Relaxed structures from a DFT study of Y on Mo's site at the ⟨100⟩ edge dislocation in Mo (Im-3m)

They can include metastable forms and reference structures, such as a clean host or a free molecule. Learned potentials proposed many of the starting structures, and made any amorphous part.

The defect in the dipole's cell (Mo587Y), relaxed in PBEsol with the first 384 atoms held:
588
Lattice="33.1361 0 0 0.0801 30.9729 2.2131 0 0 8.8525" pbc="T T T"
Mo 2.434 0.115 2.214
Mo 15.677 0.063 2.215
Mo 5.752 0.269 2.214
Mo 12.323 0.321 2.215
Mo 9.05 0.395 2.215
Mo 30.522 2.029 2.214
Mo 17.471 2.063 2.214
Mo 0.67 2.172 2.214
Mo 3.99 2.324 2.214
Mo 14.122 2.3 2.215
Mo 7.349 2.524 2.214
Mo 10.694 2.629 2.215
Mo 22.416 4.029 2.215
Mo 25.617 4.036 2.215
Mo 19.206 4.133 2.215
Mo 28.83 4.128 2.214
Mo 15.973 4.303 2.215
Mo 32.056 4.253 2.214
Mo 2.166 4.386 2.214
Mo 5.458 4.538 2.214
Mo 12.685 4.525 2.216
Mo 8.857 4.796 2.215
Mo 24.039 6.228 2.215
Mo 20.884 6.273 2.215
Mo 27.196 6.273 2.215
Mo 17.724 6.394 2.215
Mo 30.359 6.372 2.214
Mo 0.39 6.494 2.215
Mo 3.573 6.622 2.215
Mo 11.289 6.626 2.218
Mo 14.548 6.554 2.215
Mo 6.757 6.777 2.215
Mo 19.416 8.543 2.215
Mo 22.511 8.459 2.215
Mo 25.614 8.457 2.215
Mo 28.721 8.528 2.214
Mo 31.82 8.642 2.214
Mo 16.344 8.687 2.215
Mo 1.76 8.773 2.214
Mo 13.34 8.846 2.216
Mo 4.787 8.926 2.214
Mo 7.712 9.121 2.216
Mo 10.466 9.086 2.216
Mo 21.018 10.728 2.215
Mo 24.078 10.677 2.214
Mo 27.144 10.715 2.214
Mo 30.202 10.817 2.214
Mo 17.98 10.856 2.215
Mo 0.104 10.951 2.214
Mo 14.979 11.032 2.215
Mo 3.113 11.105 2.214
Mo 12.019 11.245 2.215
Mo 6.087 11.284 2.215
Mo 9.059 11.44 2.216
Mo 22.566 12.93 2.214
Mo 25.606 12.921 2.214
Mo 19.54 13.039 2.215
Mo 28.644 13.005 2.214
Mo 31.664 13.139 2.214
Mo 16.539 13.212 2.215
Mo 1.531 13.295 2.214
Mo 13.554 13.409 2.215
Mo 4.524 13.46 2.214
Mo 7.526 13.598 2.215
Mo 10.556 13.59 2.215
Mo 33.128 15.487 2.214
Mo 2.993 15.645 2.214
Mo 15.066 15.583 2.214
Mo 6.005 15.781 2.215
Mo 9.036 15.83 2.215
Mo 12.066 15.757 2.214
Mo 1.456 17.835 2.215
Mo 13.58 17.935 2.214
Mo 4.477 17.969 2.215
Mo 10.555 18.044 2.214
Mo 7.514 18.054 2.215
Mo 2.918 20.157 2.215
Mo 12.102 20.246 2.214
Mo 5.977 20.26 2.215
Mo 9.043 20.297 2.214
Mo 4.4 22.446 2.214
Mo 7.506 22.517 2.214
Mo 10.61 22.515 2.213
Mo 2.761 24.602 2.214
Mo 5.925 24.702 2.214
Mo 9.081 24.747 2.214
Mo 12.236 24.702 2.214
Mo 4.29 26.847 2.214
Mo 7.504 26.938 2.214
Mo 10.705 26.945 2.214
Mo 2.599 28.945 2.214
Mo 5.874 29.08 2.214
Mo 12.366 29.101 2.214
Mo 9.124 29.161 2.214
Mo 0.778 0.038 4.427
Mo 4.091 0.192 4.427
Mo 13.983 0.196 4.428
Mo 7.407 0.346 4.428
Mo 10.68 0.395 4.428
Mo 32.161 2.1 4.427
Mo 2.322 2.247 4.427
Mo 15.801 2.174 4.428
Mo 5.661 2.414 4.427
Mo 12.339 2.514 4.428
Mo 9 2.595 4.428
Mo 24.013 4.018 4.428
Mo 20.811 4.069 4.428
Mo 27.222 4.077 4.428
Mo 17.583 4.215 4.428
Mo 30.44 4.188 4.428
Mo 0.538 4.319 4.428
Mo 14.342 4.405 4.428
Mo 3.791 4.456 4.427
Mo 7.144 4.661 4.428
Mo 10.455 4.899 4.429
Mo 22.459 6.238 4.428
Mo 25.615 6.241 4.428
Mo 19.301 6.326 4.428
Mo 28.774 6.317 4.427
Mo 31.938 6.432 4.428
Mo 16.128 6.475 4.428
Mo 1.97 6.557 4.427
Mo 12.932 6.615 4.43
Mo 5.148 6.69 4.428
Mo 8.415 6.878 4.427
Mo 24.06 8.447 4.428
Mo 20.96 8.493 4.428
Mo 27.167 8.486 4.428
Mo 17.872 8.609 4.428
Mo 30.271 8.582 4.427
Mo 0.225 8.705 4.427
Mo 3.281 8.844 4.428
Mo 14.824 8.769 4.429
Mo 11.86 8.926 4.429
Mo 6.259 9.002 4.428
Mo 9.098 9.301 4.43
Mo 22.546 10.692 4.428
Mo 25.611 10.685 4.427
Mo 19.496 10.786 4.428
Mo 28.675 10.76 4.427
Mo 16.474 10.94 4.428
Mo 31.725 10.88 4.427
Mo 1.613 11.026 4.427
Mo 13.495 11.123 4.428
Mo 4.602 11.191 4.428
Mo 7.555 11.398 4.428
Mo 10.557 11.389 4.429
Mo 24.086 12.912 4.427
Mo 21.05 12.973 4.428
Mo 27.127 12.953 4.427
Mo 18.036 13.118 4.428
Mo 30.156 13.068 4.427
Mo 0.031 13.216 4.427
Mo 15.046 13.31 4.428
Mo 3.028 13.378 4.427
Mo 6.022 13.54 4.428
Mo 12.062 13.508 4.428
Mo 9.043 13.622 4.428
Mo 31.628 15.407 4.428
Mo 16.56 15.487 4.427
Mo 1.492 15.567 4.427
Mo 4.498 15.715 4.428
Mo 13.567 15.676 4.427
Mo 7.518 15.821 4.428
Mo 10.553 15.811 4.428
Mo 33.089 17.759 4.428
Mo 2.965 17.906 4.428
Mo 15.084 17.856 4.427
Mo 5.994 18.022 4.428
Mo 12.071 18.002 4.427
Mo 9.035 18.062 4.428
Mo 1.396 20.094 4.428
Mo 4.446 20.214 4.428
Mo 13.624 20.189 4.427
Mo 7.51 20.289 4.427
Mo 10.575 20.283 4.427
Mo 2.85 22.392 4.428
Mo 5.954 22.488 4.427
Mo 9.06 22.527 4.427
Mo 12.161 22.481 4.427
Mo 4.346 24.657 4.427
Mo 7.506 24.734 4.427
Mo 10.661 24.736 4.427
Mo 2.68 26.786 4.427
Mo 5.898 26.898 4.427
Mo 12.31 26.905 4.427
Mo 9.107 26.956 4.427
Mo 0.96 28.874 4.427
Mo 4.24 29.016 4.427
Mo 14.005 29.014 4.428
Mo 7.503 29.132 4.427
Mo 10.745 29.151 4.428
Mo 2.434 0.115 6.641
Mo 15.677 0.063 6.641
Mo 5.753 0.269 6.64
Mo 12.323 0.321 6.641
Mo 9.05 0.395 6.641
Mo 30.522 2.029 6.641
Mo 17.471 2.063 6.641
Mo 0.67 2.172 6.641
Mo 3.99 2.324 6.64
Mo 14.122 2.3 6.641
Mo 7.349 2.524 6.641
Mo 10.694 2.629 6.641
Mo 22.416 4.029 6.641
Mo 25.617 4.036 6.641
Mo 19.206 4.133 6.641
Mo 28.83 4.128 6.641
Mo 15.973 4.303 6.641
Mo 32.056 4.253 6.641
Mo 2.166 4.386 6.641
Mo 5.458 4.538 6.64
Mo 12.685 4.525 6.642
Mo 8.857 4.797 6.641
Mo 24.039 6.228 6.641
Mo 20.884 6.273 6.641
Mo 27.196 6.273 6.641
Mo 17.724 6.394 6.641
Mo 30.359 6.372 6.64
Mo 0.39 6.494 6.641
Mo 3.573 6.622 6.641
Mo 11.289 6.626 6.643
Mo 14.548 6.554 6.642
Mo 6.757 6.777 6.641
Mo 19.416 8.543 6.641
Mo 22.511 8.459 6.641
Mo 25.614 8.457 6.641
Mo 28.721 8.528 6.641
Mo 31.82 8.642 6.64
Mo 16.344 8.687 6.642
Mo 1.76 8.773 6.64
Mo 13.34 8.846 6.643
Mo 4.787 8.926 6.641
Mo 7.712 9.121 6.642
Mo 10.466 9.086 6.643
Mo 21.018 10.728 6.641
Mo 24.078 10.677 6.641
Mo 27.144 10.715 6.64
Mo 30.202 10.817 6.64
Mo 17.98 10.856 6.641
Mo 0.104 10.951 6.64
Mo 14.979 11.032 6.641
Mo 3.113 11.105 6.64
Mo 12.019 11.245 6.641
Mo 6.087 11.284 6.641
Mo 9.059 11.44 6.642
Mo 22.566 12.93 6.641
Mo 25.606 12.921 6.64
Mo 19.54 13.039 6.641
Mo 28.644 13.005 6.64
Mo 31.664 13.139 6.64
Mo 16.539 13.212 6.641
Mo 1.531 13.295 6.64
Mo 13.554 13.409 6.641
Mo 4.524 13.46 6.64
Mo 7.526 13.598 6.641
Mo 10.556 13.59 6.641
Mo 33.128 15.487 6.64
Mo 2.993 15.645 6.641
Mo 15.066 15.583 6.64
Mo 6.005 15.781 6.641
Mo 9.036 15.83 6.641
Mo 12.066 15.757 6.641
Mo 1.456 17.835 6.641
Mo 13.58 17.935 6.64
Mo 4.477 17.969 6.641
Mo 10.555 18.044 6.64
Mo 7.514 18.054 6.641
Mo 2.918 20.157 6.641
Mo 12.102 20.246 6.64
Mo 5.977 20.26 6.641
Mo 9.043 20.297 6.64
Mo 4.4 22.446 6.641
Mo 7.506 22.517 6.64
Mo 10.61 22.515 6.64
Mo 2.761 24.602 6.641
Mo 5.925 24.702 6.64
Mo 9.081 24.747 6.64
Mo 12.236 24.702 6.64
Mo 4.29 26.847 6.64
Mo 7.504 26.938 6.64
Mo 10.705 26.945 6.64
Mo 2.599 28.945 6.64
Mo 5.874 29.08 6.64
Mo 12.366 29.101 6.641
Mo 9.124 29.161 6.64
Mo 0.778 0.038 8.854
Mo 4.091 0.192 8.854
Mo 13.983 0.196 8.854
Mo 7.407 0.346 8.854
Mo 10.68 0.395 8.855
Mo 32.161 2.1 8.854
Mo 2.322 2.247 8.854
Mo 15.801 2.174 8.855
Mo 5.661 2.414 8.854
Mo 12.339 2.514 8.855
Mo 9 2.595 8.855
Mo 24.013 4.018 8.855
Mo 20.811 4.069 8.854
Mo 27.222 4.077 8.854
Mo 17.583 4.215 8.854
Mo 30.44 4.188 8.854
Mo 0.538 4.319 8.854
Mo 14.341 4.405 8.855
Mo 3.791 4.456 8.854
Mo 7.144 4.661 8.855
Mo 10.456 4.897 8.856
Mo 22.459 6.238 8.855
Mo 25.615 6.241 8.855
Mo 19.301 6.326 8.855
Mo 28.774 6.317 8.854
Mo 31.938 6.432 8.855
Mo 16.128 6.475 8.855
Mo 1.97 6.557 8.854
Mo 12.932 6.615 8.857
Mo 5.148 6.69 8.855
Mo 8.415 6.878 8.854
Mo 24.06 8.447 8.855
Mo 20.96 8.493 8.855
Mo 27.167 8.486 8.854
Mo 17.872 8.609 8.855
Mo 30.271 8.582 8.854
Mo 0.225 8.705 8.854
Mo 3.281 8.844 8.854
Mo 14.824 8.769 8.856
Mo 11.86 8.926 8.856
Mo 6.259 9.002 8.855
Mo 9.098 9.301 8.856
Mo 22.546 10.692 8.854
Mo 25.611 10.685 8.854
Mo 19.496 10.786 8.855
Mo 28.675 10.76 8.854
Mo 16.474 10.94 8.855
Mo 31.725 10.88 8.854
Mo 1.613 11.026 8.854
Mo 13.495 11.123 8.855
Mo 4.602 11.192 8.854
Mo 7.555 11.398 8.854
Mo 10.557 11.389 8.855
Mo 24.086 12.912 8.854
Mo 21.05 12.973 8.854
Mo 27.127 12.953 8.854
Mo 18.036 13.118 8.855
Mo 30.156 13.068 8.854
Mo 0.031 13.216 8.854
Mo 15.046 13.31 8.855
Mo 3.028 13.378 8.854
Mo 6.022 13.54 8.855
Mo 12.062 13.508 8.855
Mo 9.043 13.622 8.855
Mo 31.628 15.407 8.854
Mo 16.56 15.487 8.854
Mo 1.492 15.567 8.854
Mo 4.498 15.715 8.855
Mo 13.567 15.676 8.854
Mo 7.518 15.821 8.855
Mo 10.553 15.811 8.854
Mo 33.089 17.759 8.855
Mo 2.965 17.906 8.854
Mo 15.084 17.856 8.854
Mo 5.994 18.022 8.855
Mo 12.071 18.002 8.854
Mo 9.035 18.062 8.854
Mo 1.396 20.094 8.855
Mo 4.446 20.214 8.854
Mo 13.624 20.189 8.854
Mo 7.51 20.289 8.854
Mo 10.575 20.283 8.854
Mo 2.85 22.392 8.854
Mo 5.954 22.488 8.854
Mo 9.06 22.527 8.854
Mo 12.161 22.481 8.854
Mo 4.346 24.657 8.854
Mo 7.506 24.734 8.854
Mo 10.661 24.736 8.853
Mo 2.68 26.786 8.854
Mo 5.898 26.898 8.854
Mo 12.31 26.905 8.854
Mo 9.107 26.956 8.854
Mo 0.96 28.874 8.854
Mo 4.24 29.016 8.854
Mo 14.005 29.014 8.854
Mo 7.503 29.132 8.854
Mo 10.745 29.151 8.854
Mo 24 1.827 2.215
Mo 20.751 1.89 2.214
Mo 27.251 1.894 2.215
Mo 24.086 15.135 2.214
Mo 21.053 15.209 2.216
Mo 27.12 15.185 2.215
Mo 30.13 15.327 2.214
Mo 18.053 15.387 2.213
Mo 22.563 17.368 2.215
Mo 25.6 17.358 2.218
Mo 28.602 17.51 2.215
Mo 19.564 17.558 2.216
Mo 31.591 17.679 2.215
Mo 16.58 17.763 2.214
Mo 24.071 19.5 2.238
Mo 21.104 19.711 2.212
Mo 27.042 19.679 2.218
Mo 18.142 19.936 2.214
Mo 30.012 19.866 2.215
Mo 33.018 20.023 2.214
Mo 15.14 20.118 2.213
Mo 25.434 21.848 2.231
Mo 22.667 21.862 2.208
Mo 28.342 22.05 2.211
Mo 19.788 22.112 2.207
Mo 31.362 22.202 2.214
Mo 1.301 22.333 2.215
Mo 16.779 22.286 2.212
Mo 13.707 22.431 2.213
Mo 18.572 24.417 2.208
Mo 29.56 24.352 2.207
Mo 32.734 24.481 2.215
Mo 15.398 24.581 2.213
Mo 24.188 26.254 2.237
Mo 27.655 26.432 2.22
Mo 20.465 26.452 2.236
Mo 30.951 26.589 2.214
Mo 1.062 26.722 2.214
Mo 17.165 26.671 2.214
Mo 13.92 26.841 2.214
Mo 22.415 28.424 2.25
Mo 25.754 28.464 2.222
Mo 29.124 28.647 2.215
Mo 19.007 28.684 2.215
Mo 32.448 28.801 2.214
Mo 15.654 28.909 2.214
Mo 24.074 30.61 2.211
Mo 20.788 30.686 2.216
Mo 27.365 30.699 2.209
Mo 17.438 30.914 2.215
Mo 30.684 30.858 2.214
Mo 26.392 24.202 2.255
Mo 21.776 24.285 2.314
Mo 22.376 1.841 4.43
Mo 25.623 1.848 4.429
Mo 19.11 1.972 4.424
Mo 28.883 1.959 4.426
Mo 25.605 15.146 4.427
Mo 22.567 15.157 4.427
Mo 19.552 15.294 4.427
Mo 28.626 15.256 4.427
Mo 24.081 17.335 4.427
Mo 27.104 17.426 4.427
Mo 21.059 17.456 4.427
Mo 30.097 17.592 4.428
Mo 18.073 17.658 4.427
Mo 22.567 19.569 4.426
Mo 25.571 19.569 4.427
Mo 19.623 19.836 4.427
Mo 28.529 19.777 4.427
Mo 31.511 19.949 4.428
Mo 16.645 20.033 4.427
Mo 24.021 21.677 4.425
Mo 21.253 22.001 4.426
Mo 26.868 21.952 4.427
Mo 29.84 22.131 4.428
Mo 18.291 22.196 4.426
Mo 32.894 22.27 4.428
Mo 15.247 22.364 4.427
Mo 24.667 24.118 4.43
Mo 20.166 24.332 4.425
Mo 27.948 24.281 4.427
Mo 31.135 24.417 4.427
Mo 1.177 24.543 4.427
Mo 16.991 24.496 4.427
Mo 13.821 24.649 4.427
Mo 22.591 26.148 4.427
Mo 25.932 26.333 4.428
Mo 29.312 26.515 4.428
Mo 18.796 26.572 4.427
Mo 32.579 26.656 4.427
Mo 15.537 26.759 4.427
Mo 24.098 28.432 4.427
Mo 20.757 28.508 4.428
Mo 27.446 28.561 4.428
Mo 30.793 28.726 4.427
Mo 17.319 28.802 4.427
Mo 22.433 30.63 4.427
Mo 25.719 30.643 4.427
Mo 19.125 30.794 4.427
Mo 29.028 30.78 4.428
Mo 32.341 30.934 4.427
Mo 21.778 24.287 6.533
Mo 24.002 1.827 6.641
Mo 20.752 1.89 6.641
Mo 27.25 1.896 6.641
Mo 24.086 15.135 6.64
Mo 21.053 15.209 6.638
Mo 27.12 15.185 6.638
Mo 30.13 15.327 6.641
Mo 18.053 15.387 6.642
Mo 22.563 17.368 6.638
Mo 25.6 17.358 6.636
Mo 28.602 17.51 6.641
Mo 19.564 17.558 6.638
Mo 31.591 17.679 6.641
Mo 16.58 17.763 6.64
Mo 24.071 19.499 6.614
Mo 21.104 19.711 6.641
Mo 27.042 19.679 6.636
Mo 18.142 19.936 6.639
Mo 30.012 19.866 6.641
Mo 33.018 20.023 6.642
Mo 15.14 20.118 6.641
Mo 25.433 21.847 6.621
Mo 22.667 21.863 6.642
Mo 28.342 22.05 6.644
Mo 19.788 22.112 6.644
Mo 31.362 22.202 6.642
Mo 1.301 22.333 6.641
Mo 16.779 22.286 6.642
Mo 13.707 22.431 6.64
Mo 26.393 24.202 6.601
Mo 18.572 24.417 6.644
Mo 29.56 24.351 6.648
Mo 32.734 24.482 6.639
Mo 15.399 24.58 6.64
Mo 24.192 26.255 6.618
Mo 27.656 26.432 6.635
Mo 20.463 26.452 6.617
Mo 30.951 26.589 6.641
Mo 1.062 26.722 6.64
Mo 17.164 26.67 6.64
Mo 13.92 26.841 6.641
Mo 22.416 28.424 6.604
Mo 25.755 28.465 6.633
Mo 29.124 28.647 6.641
Mo 19.006 28.685 6.639
Mo 32.448 28.802 6.641
Mo 15.653 28.909 6.641
Mo 24.074 30.609 6.644
Mo 20.788 30.687 6.638
Mo 27.364 30.699 6.646
Mo 17.438 30.915 6.64
Mo 30.684 30.858 6.641
Mo 22.376 1.841 8.852
Mo 25.624 1.849 8.852
Mo 19.11 1.972 8.856
Mo 28.883 1.959 8.856
Mo 25.606 15.142 8.853
Mo 22.566 15.152 8.853
Mo 19.552 15.293 8.854
Mo 28.625 15.255 8.853
Mo 24.08 17.328 8.853
Mo 21.053 17.442 8.853
Mo 27.109 17.414 8.853
Mo 30.097 17.594 8.854
Mo 18.072 17.66 8.853
Mo 22.56 19.536 8.852
Mo 25.59 19.518 8.853
Mo 19.632 19.843 8.853
Mo 28.519 19.788 8.854
Mo 31.508 19.949 8.854
Mo 16.648 20.034 8.853
Mo 24.078 21.465 8.852
Mo 21.296 22.025 8.852
Mo 26.848 21.979 8.853
Mo 29.839 22.124 8.854
Mo 18.307 22.2 8.852
Mo 32.895 22.27 8.854
Mo 15.251 22.366 8.853
Y 24.046 24.089 8.853
Mo 20.22 24.337 8.852
Mo 27.952 24.288 8.854
Mo 31.138 24.417 8.854
Mo 1.177 24.543 8.853
Mo 17.009 24.502 8.853
Mo 13.825 24.648 8.853
Mo 26.005 26.34 8.854
Mo 22.16 26.373 8.851
Mo 29.322 26.516 8.854
Mo 18.814 26.568 8.853
Mo 32.579 26.655 8.854
Mo 15.544 26.759 8.853
Mo 24.068 28.398 8.855
Mo 20.722 28.539 8.853
Mo 27.428 28.539 8.854
Mo 30.786 28.727 8.854
Mo 17.331 28.799 8.854
Mo 22.438 30.613 8.854
Mo 25.711 30.629 8.854
Mo 19.115 30.806 8.854
Mo 29.028 30.784 8.854
Mo 32.343 30.935 8.854
